Relaxed structures: In0.4375Ga0.5625As/In0.1875Al0.4375Ga0.375As on In0.25Al0.75As(001)

Each layer is strained to the substrate's lattice, and an alloy is one quasirandom cell.

Bulk In0.4375Ga0.5625As, strained in its (001) plane (16 As, 9 Ga and 7 In atoms), relaxed in r2SCAN+rVV10:
32
Lattice="8.1614 0 0 0 8.1614 0 0 0 11.8192" pbc="T T T"
Ga 4.118 4.113 0.803
In 8.124 4.12 0.786
Ga 4.12 8.122 0.811
In 8.127 8.121 0.786
As 2.14 4.184 2.217
As 2.13 8.054 2.241
As 6.018 4.08 2.331
As 6.035 0 2.354
In 2.087 2.053 3.719
Ga 6.066 2.056 3.734
Ga 2.093 6.103 3.709
Ga 6.075 6.106 3.722
As 0.003 6.037 5.036
As 8.055 2.134 5.145
As 4.084 6.12 5.168
As 4.182 2.036 5.278
Ga 4.109 4.114 6.596
Ga 8.12 4.122 6.578
Ga 4.118 8.124 6.604
In 8.125 8.13 6.598
As 2.043 4.083 7.918
As 2.148 0.004 8.011
As 6.103 4.185 8.036
As 6.012 8.06 8.129
In 2.11 2.067 9.577
In 6.062 2.063 9.582
In 2.1 6.099 9.572
Ga 6.062 6.101 9.575
As 8.057 6.12 10.955
As 0.007 2.041 11.075
As 4.187 6.106 11.17
As 4.086 2.047 11.291

Bulk In0.1875Al0.4375Ga0.375As, strained in its (001) plane (7 Al, 16 As, 6 Ga and 3 In atoms), relaxed in r2SCAN+rVV10:
32
Lattice="8.1614 0 0 0 8.1614 0 0 0 11.4107" pbc="T T T"
In 0 4.082 0.713
Al 4.079 4.082 0.713
In 0 8.16 0.715
Al 4.079 8.159 0.723
As 2.132 0 2.224
As 6.027 0 2.225
As 2.144 4.08 2.197
As 6.014 4.079 2.197
Ga 2.088 2.058 3.597
Al 6.081 2.057 3.591
Ga 2.085 6.102 3.594
Ga 6.076 6.102 3.592
As 0.002 2.133 4.912
As 0 6.035 4.915
As 4.085 2.039 5.038
As 4.08 6.121 5.04
In -0.001 0.002 6.421
Al 4.078 0 6.425
Ga 0.002 4.083 6.408
Ga 4.08 4.081 6.417
As 2.054 4.078 7.82
As 6.109 4.08 7.821
As 2.146 0.002 7.903
As 6.01 0.001 7.905
Al 6.073 2.056 9.245
Ga 2.09 6.103 9.242
Al 6.074 6.106 9.24
Al 2.087 2.054 9.251
As 8.16 2.042 10.519
As -0.001 6.12 10.522
As 4.081 2.051 10.723
As 4.083 6.11 10.721

A superlattice of the two layers (10 Al, 48 As, 23 Ga and 15 In atoms), relaxed in r2SCAN:
96
Lattice="8.1614 0 0 0 8.1614 0 0 0 34.8448" pbc="T T T"
Ga 4.095 4.093 0.778
In 8.139 4.093 0.753
Ga 4.095 8.145 0.825
In 8.139 8.146 0.765
As 2.135 4.161 2.212
As 6.038 0.005 2.328
As 6.018 4.077 2.287
As 2.116 8.075 2.254
In 2.081 2.055 3.74
Ga 6.066 2.06 3.71
Ga 2.088 6.099 3.688
Ga 6.075 6.104 3.689
As 8.159 6.037 5.016
As 8.042 2.134 5.14
As 4.085 6.118 5.143
As 4.19 2.037 5.269
Ga 4.109 4.116 6.582
Ga 8.116 4.125 6.56
Ga 4.119 8.12 6.591
In 8.122 8.127 6.588
As 2.038 4.085 7.9
As 2.147 0.003 8.001
As 6.104 4.186 8.021
As 6.012 8.058 8.12
In 2.105 2.073 9.564
In 6.069 2.068 9.569
In 2.092 6.095 9.561
Ga 6.066 6.095 9.561
As 8.054 6.114 10.955
As 0.007 2.046 11.078
As 4.188 6.093 11.143
As 4.087 2.059 11.269
Ga 4.12 4.116 12.618
In 8.118 4.121 12.621
Ga 4.12 8.119 12.576
In 8.119 8.119 12.603
As 2.148 4.195 14.042
As 2.153 8.044 14.014
As 6.002 8.157 14.143
As 6.007 4.082 14.17
In 2.113 2.03 15.493
Ga 6.033 2.031 15.546
Ga 2.119 6.128 15.524
Ga 6.048 6.128 15.546
As 0.008 6.128 16.797
As 8.07 2.034 16.871
As 4.157 2.027 17.129
As 4.077 6.134 17.051
In 8.147 4.103 18.431
In 8.146 8.14 18.447
Al 4.097 4.098 18.453
Al 4.097 8.143 18.504
As 2.141 4.081 19.915
As 6.019 4.097 19.948
As 6.039 8.146 19.996
As 2.122 8.16 19.96
Ga 2.087 2.061 21.328
Al 6.086 2.062 21.33
Ga 2.085 6.1 21.33
Ga 6.081 6.1 21.363
As 0.005 2.135 22.651
As 0.01 6.034 22.667
As 4.086 2.04 22.775
As 4.074 6.122 22.789
Ga 0.006 4.082 24.149
In 0.004 0.007 24.166
Al 4.078 0.003 24.171
Ga 4.079 4.079 24.162
As 2.052 4.076 25.563
As 6.114 4.08 25.56
As 2.147 0.004 25.653
As 6.013 0.002 25.651
Al 2.084 2.059 26.994
Al 6.079 2.061 26.987
Ga 2.086 6.099 26.986
Al 6.081 6.102 26.984
As 0.001 2.048 28.272
As 0.001 6.115 28.28
As 4.081 2.064 28.451
As 4.086 6.1 28.454
Al 4.079 0.002 29.833
In 0.005 0.003 29.878
In 0.005 4.079 29.896
Al 4.08 4.08 29.873
As 5.999 0.011 31.343
As 2.164 0.002 31.355
As 2.16 4.078 31.38
As 6.004 4.069 31.369
Ga 6.056 6.128 32.715
Ga 2.119 2.033 32.762
Al 6.059 2.032 32.752
Ga 2.115 6.128 32.751
As 0.002 2.033 34.011
As 8.149 6.125 33.985
As 4.106 6.131 34.227
As 4.092 2.027 34.259
